Relaxed surfaces of RuO2 (P42/mnm)

Miller indices refer to the conventional cell with roughly a = 4.5 Å, c = 3.1 Å. A slab's termination, or an adsorbate's site, needn't be the most stable one. Unless it was free, the lattice is the bulk crystal's, which may come from another functional.

A (110) slab (16 O and 8 Ru atoms, net moment 1.3 μB), relaxed in r2SCAN:
24
Lattice="3.1105 0 0 0 6.3597 0 0 0 26.4463" pbc="T T F"
O 0 0 7.216
Ru 1.555 0 8.326
O 1.555 1.965 8.385
O 1.555 4.394 8.385
Ru 0 3.18 8.594
O 0 0 9.646
O 0 3.18 10.443
Ru 0 0 11.575
O 1.555 1.244 11.616
O 1.555 5.116 11.616
Ru 1.555 3.18 11.689
O 0 3.18 12.932
O 0 0 13.515
Ru 1.555 0 14.757
O 1.555 1.936 14.83
O 1.555 4.424 14.83
Ru 0 3.18 14.872
O 0 0 16.003
O 0 3.18 16.8
Ru 0 0 17.853
O 1.555 1.215 18.061
Ru 1.555 3.18 18.121
O 1.555 5.145 18.061
O 0 3.18 19.231

A (101) slab (20 O and 10 Ru atoms), relaxed in r2SCAN:
30
Lattice="4.497 0 0 0 5.4679 0 0 0 26.2106" pbc="T T F"
O 3.546 0.224 7.298
O 3.199 2.958 7.298
Ru 4.373 1.719 8.037
Ru 2.372 4.453 8.036
O 1.34 0.623 8.775
O 0.909 3.357 8.775
O 3.622 1.925 9.793
O 3.123 4.659 9.793
Ru 2.224 0.797 10.542
Ru 0.024 3.531 10.542
O 1.38 2.414 11.327
O 0.868 5.148 11.327
O 3.114 0.956 12.33
O 3.631 3.69 12.33
Ru 2.248 2.575 13.105
Ru 0 5.308 13.105
O 0.866 1.459 13.881
O 1.383 4.193 13.881
O 3.629 0.001 14.884
O 3.116 2.735 14.884
Ru 4.473 1.618 15.669
Ru 2.273 4.352 15.669
O 1.374 0.49 16.417
O 0.875 3.224 16.417
O 3.588 1.792 17.436
O 3.157 4.526 17.436
Ru 2.125 0.696 18.174
Ru 0.124 3.43 18.174
O 1.298 2.191 18.913
O 0.951 4.925 18.913

A (100) slab (12 O and 6 Ru atoms), relaxed in r2SCAN:
18
Lattice="3.1105 0 0 0 4.497 0 0 0 27.4208" pbc="T T F"
O 0 2.954 7.161
Ru 1.555 2.343 8.101
O 0 1.344 8.927
O 1.555 3.638 9.455
Ru 0 0.007 10.334
O 1.555 0.901 11.21
O 0 3.149 11.705
Ru 1.555 2.268 12.588
O 0 1.38 13.466
O 1.555 3.628 13.955
Ru 0 0.02 14.833
O 1.555 0.901 15.716
O 0 3.15 16.211
Ru 1.555 2.256 17.087
O 0 1.389 17.965
O 1.555 3.592 18.494
Ru 0 0.095 19.32
O 1.555 0.707 20.259

A (210) slab (24 O and 12 Ru atoms, net moment 1.6 μB), relaxed in r2SCAN with the first 16 atoms held:
36
Lattice="3.1105 0 0 0 10.0555 0 0 0 27.0539" pbc="T T F"
O 1.555 2.843 11.232
O 0 7.432 11.451
Ru 0 4.022 11.625
O 0 0.612 11.799
O 1.555 5.202 12.019
Ru 1.555 7.039 12.631
O 1.555 8.876 13.243
O 0 3.41 13.462
Ru 0 0 13.637
O 0 6.646 13.811
O 1.555 1.18 14.03
Ru 1.555 3.017 14.642
O 1.555 4.854 15.254
O 0 9.443 15.474
Ru 0 6.033 15.648
O 0 2.623 15.822
O 1.555 1.011 7.041
O 0 5.409 7.47
Ru 0 1.957 7.657
O 1.555 3.206 7.932
Ru 1.555 5.056 8.521
O 1.555 6.926 9.141
O 0 1.384 9.434
Ru 0 8.017 9.702
O 0 4.646 9.784
O 1.555 9.234 9.936
Ru 1.555 1.017 10.613
O 1.555 7.193 16.05
Ru 1.555 9.015 16.716
O 1.555 0.83 17.341
O 0 5.417 17.478
Ru 0 2.029 17.582
O 0 8.669 17.78
O 1.555 3.125 18.168
Ru 1.555 4.95 18.689
O 0 4.827 19.791
